Relaxed crystal structures

Rb2Si4O9 (P63/m), relaxed in r2SCAN:
{"group": "P6_3/m", "cell": {"a": 6.743, "c": 9.555}, "sites": [["Rb", "4f", "1/3", "2/3", 0.0592], ["Si", "2b", 0, 0, 0], ["Si", "6h", 0.3671, 0.2264, 0.25], ["O", "6h", 0.501, 0.0777, 0.25], ["O", "12i", 0.2339, 0.1961, 0.1065]]}

Fr2Si4O9 (P63/m), relaxed in r2SCAN:
{"group": "P6_3/m", "cell": {"a": 6.985, "c": 9.684}, "sites": [["Fr", "4f", "1/3", "2/3", 0.0623], ["Si", "2b", 0, 0, 0], ["Si", "6h", 0.3705, 0.2047, 0.25], ["O", "6h", 0.5265, 0.0868, 0.25], ["O", "12i", 0.2382, 0.1557, 0.1078]]}

Sc4Al2O9 (P-3c1), relaxed in r2SCAN:
{"group": "P-3c1", "cell": {"a": 5.141, "c": 13.84}, "sites": [["Sc", "4d", "1/3", "2/3", 0.0267], ["Sc", "4d", "1/3", "2/3", 0.3113], ["Al", "4c", 0, 0, 0.1506], ["O", "6f", 0.2809, 0, 0.25], ["O", "12g", 0.0336, 0.3406, 0.9137]]}

B4As2O9 (P3), relaxed in r2SCAN:
{"group": "P3", "cell": {"a": 7.547, "c": 4.263}, "sites": [["B", "1a", 0, 0, 0.5], ["B", "3d", 0.3237, 0.3335, 0.3916], ["As", "1c", "2/3", "1/3", 0.6553], ["As", "1b", "1/3", "2/3", 0.0288], ["O", "3d", 0.2041, 0.1395, 0.5076], ["O", "3d", 0.5298, 0.4287, 0.4364], ["O", "3d", 0.2386, 0.4274, 0.2268]]}

Cs2Ge4O9 (P63/m), relaxed in r2SCAN:
{"group": "P6_3/m", "cell": {"a": 7.155, "c": 10.187}, "sites": [["Cs", "4f", "1/3", "2/3", 0.0572], ["Ge", "2b", 0, 0, 0], ["Ge", "6h", 0.363, 0.2203, 0.25], ["O", "6h", 0.4984, 0.0694, 0.25], ["O", "12i", 0.2328, 0.2043, 0.1037]]}
